Relaxed structures: R-3m RbNdS2(10-14) on P4/nmm SmSF(001)

2 cells of RbNdS2(10-14) on 5 of SmSF(001), with [20-2-1] along [120]; the film is strained by +3.0% and −4.4% in the plane and +0.8% along its normal. The learned potential PET-MAD placed the film on the substrate, for up to three pairs of terminations. DFT then relaxed up to 6 Å on each side of the interface, with the rest of the substrate held and the rest of the film rigid, and the same atoms of each slab alone.

The interface (30 F, 12 Nd, 12 Rb, 54 S and 30 Sm atoms), relaxed in r2SCAN+rVV10:
138
Lattice="3.8662 7.7325 0 -7.7325 3.8662 0 0 0 50.4" pbc="T T F"
S -5.793 3.867 6.509
S -1.927 3.867 6.509
S -5.793 7.734 6.509
S -1.927 7.734 6.509
S 1.939 7.734 6.509
Sm -3.858 1.929 7.438
Sm 0.008 1.929 7.438
Sm -3.858 5.796 7.438
Sm 0.008 5.796 7.438
Sm -3.858 9.662 7.438
F -1.929 1.933 8.943
F -7.725 3.866 8.944
F -3.859 3.866 8.944
F 0.008 3.866 8.944
F -5.796 5.8 8.943
F -1.929 5.8 8.943
F 1.937 5.8 8.943
F -3.859 7.732 8.944
F 0.008 7.732 8.944
F -1.929 9.666 8.943
Sm -5.801 3.866 10.467
Sm -1.935 3.866 10.467
Sm 1.931 3.866 10.467
Sm -1.935 7.733 10.467
Sm 1.931 7.733 10.467
S -3.866 1.933 11.271
S 0 1.933 11.271
S -3.866 5.799 11.271
S 0 5.799 11.271
S -3.866 9.666 11.271
S -5.799 3.866 13.29
S -1.933 3.866 13.29
S 1.933 3.866 13.29
S -1.933 7.732 13.29
S 1.933 7.732 13.29
Sm -3.866 1.933 14.148
Sm 0 1.933 14.148
Sm -3.866 5.799 14.148
Sm 0 5.799 14.148
Sm -3.866 9.666 14.148
F 0 0 15.707
F -1.933 1.933 15.707
F -3.866 3.866 15.707
F 0 3.866 15.707
F -5.799 5.799 15.707
F -1.933 5.799 15.707
F 1.933 5.799 15.707
F -3.866 7.732 15.707
F 0 7.732 15.707
F -1.933 9.666 15.707
Sm -5.799 3.866 17.267
Sm -1.933 3.866 17.267
Sm 1.933 3.866 17.267
Sm -1.933 7.732 17.267
Sm 1.933 7.732 17.267
S -3.866 1.933 18.125
S 0 1.933 18.125
S -3.866 5.799 18.125
S 0 5.799 18.125
S -3.866 9.666 18.125
S -5.799 3.866 20.144
S -1.933 3.866 20.144
S 1.933 3.866 20.144
S -1.933 7.732 20.144
S 1.933 7.732 20.144
Sm -0.001 1.937 20.955
Sm -3.842 5.821 21.01
Sm -0.021 5.817 21.022
Sm -3.847 9.634 21.017
Sm -0.019 9.649 21.011
F -1.946 1.947 22.523
F 0.013 3.855 22.548
F -5.803 5.783 22.543
F -3.924 7.706 22.536
F 3.842 7.738 22.5
F -1.9 9.719 22.508
F -3.852 3.907 22.572
F -1.932 5.766 22.624
F 1.917 5.791 22.565
F 0.025 7.704 22.616
Sm -5.817 3.843 23.977
Sm -1.919 3.86 24.05
Sm -5.764 7.703 24.039
Sm 1.945 7.733 24.009
Sm -1.862 7.711 24.785
S -0.051 1.875 24.981
S -3.83 9.72 24.968
S -3.794 2.013 25.059
S 0.064 5.633 25.136
S -3.999 5.82 25.182
S -1.565 7.661 27.522
Rb -2.228 1.203 27.989
Rb -6.137 3.149 27.952
S 2.442 5.683 28.122
Nd -0.23 5.074 28.184
Nd -4.241 6.949 28.207
S 0.768 2.438 28.384
S -3.01 4.323 28.379
S -0.309 5.092 30.982
S -4.148 6.969 30.974
Rb -1.14 8.249 31.119
Nd 0.779 2.406 31.206
Nd -3.067 4.324 31.176
Rb 2.732 6.262 31.271
S -1.974 1.688 31.417
S -5.85 3.643 31.408
S 0.807 2.466 34.044
S -3.059 4.399 34.044
Nd -1.948 1.748 34.278
Nd -5.814 3.681 34.278
Rb -0.012 5.614 34.278
Rb -3.879 7.548 34.278
S 3.033 6.83 34.513
S -0.833 8.763 34.513
S -1.958 1.768 37.136
S -5.824 3.701 37.136
Rb 1.089 2.984 37.37
Rb -2.777 4.917 37.37
Nd 3.02 6.85 37.37
Nd -0.847 8.783 37.37
S 0.268 6.133 37.604
S -3.598 8.066 37.604
S 3.016 6.824 40.305
S -0.851 8.757 40.305
Rb -1.716 2.2 40.517
Rb -5.582 4.133 40.517
Nd 0.247 6.119 40.531
Nd -3.62 8.052 40.531
S 1.307 3.407 40.69
S -2.559 5.34 40.69
S 0.186 5.997 43.407
S -3.68 7.931 43.407
Nd 1.246 3.281 43.484
Nd -2.62 5.214 43.484
S -1.476 2.676 43.819
S -5.342 4.609 43.819
Rb 3.212 7.223 43.821
Rb -0.654 9.157 43.821

The strained slab of R-3m RbNdS2(10-14) alone (12 Nd, 12 Rb and 24 S atoms), relaxed in r2SCAN+rVV10:
48
Lattice="3.8662 7.7325 0 -7.7325 3.8662 0 0 0 30.24" pbc="T T F"
Rb -2.267 1.166 7.167
Rb -6.132 3.099 7.161
S 2.406 5.677 7.227
S -1.46 7.611 7.228
S 0.767 2.4 7.64
S -3.099 4.333 7.639
Nd -0.304 5.092 7.62
Nd -4.17 7.025 7.62
S -0.357 4.984 10.339
S -4.224 6.917 10.339
Nd 0.715 2.295 10.475
Nd -3.152 4.228 10.475
Rb 2.682 6.226 10.492
Rb -1.186 8.158 10.495
S -2.04 1.617 10.703
S -5.906 3.551 10.703
S 0.724 2.338 13.347
S -3.142 4.271 13.347
Nd -2.031 1.62 13.58
Nd -5.897 3.553 13.58
Rb -0.095 5.486 13.58
Rb -3.962 7.42 13.58
S 2.95 6.702 13.815
S -0.916 8.635 13.815
S -2.041 1.64 16.439
S -5.907 3.573 16.439
Rb 1.006 2.856 16.672
Rb -2.86 4.789 16.672
Nd 2.937 6.722 16.672
Nd -0.93 8.655 16.672
S 0.185 6.005 16.907
S -3.681 7.938 16.907
S 2.933 6.696 19.607
S -0.934 8.629 19.607
Rb -1.799 2.071 19.819
Rb -5.665 4.005 19.819
Nd 0.164 5.99 19.833
Nd -3.703 7.924 19.833
S 1.224 3.279 19.992
S -2.642 5.212 19.992
S 0.103 5.869 22.709
S -3.763 7.803 22.709
Nd 1.163 3.153 22.786
Nd -2.703 5.086 22.786
S -1.559 2.548 23.121
S -5.425 4.481 23.121
Rb 3.129 7.096 23.123
Rb -0.737 9.029 23.123
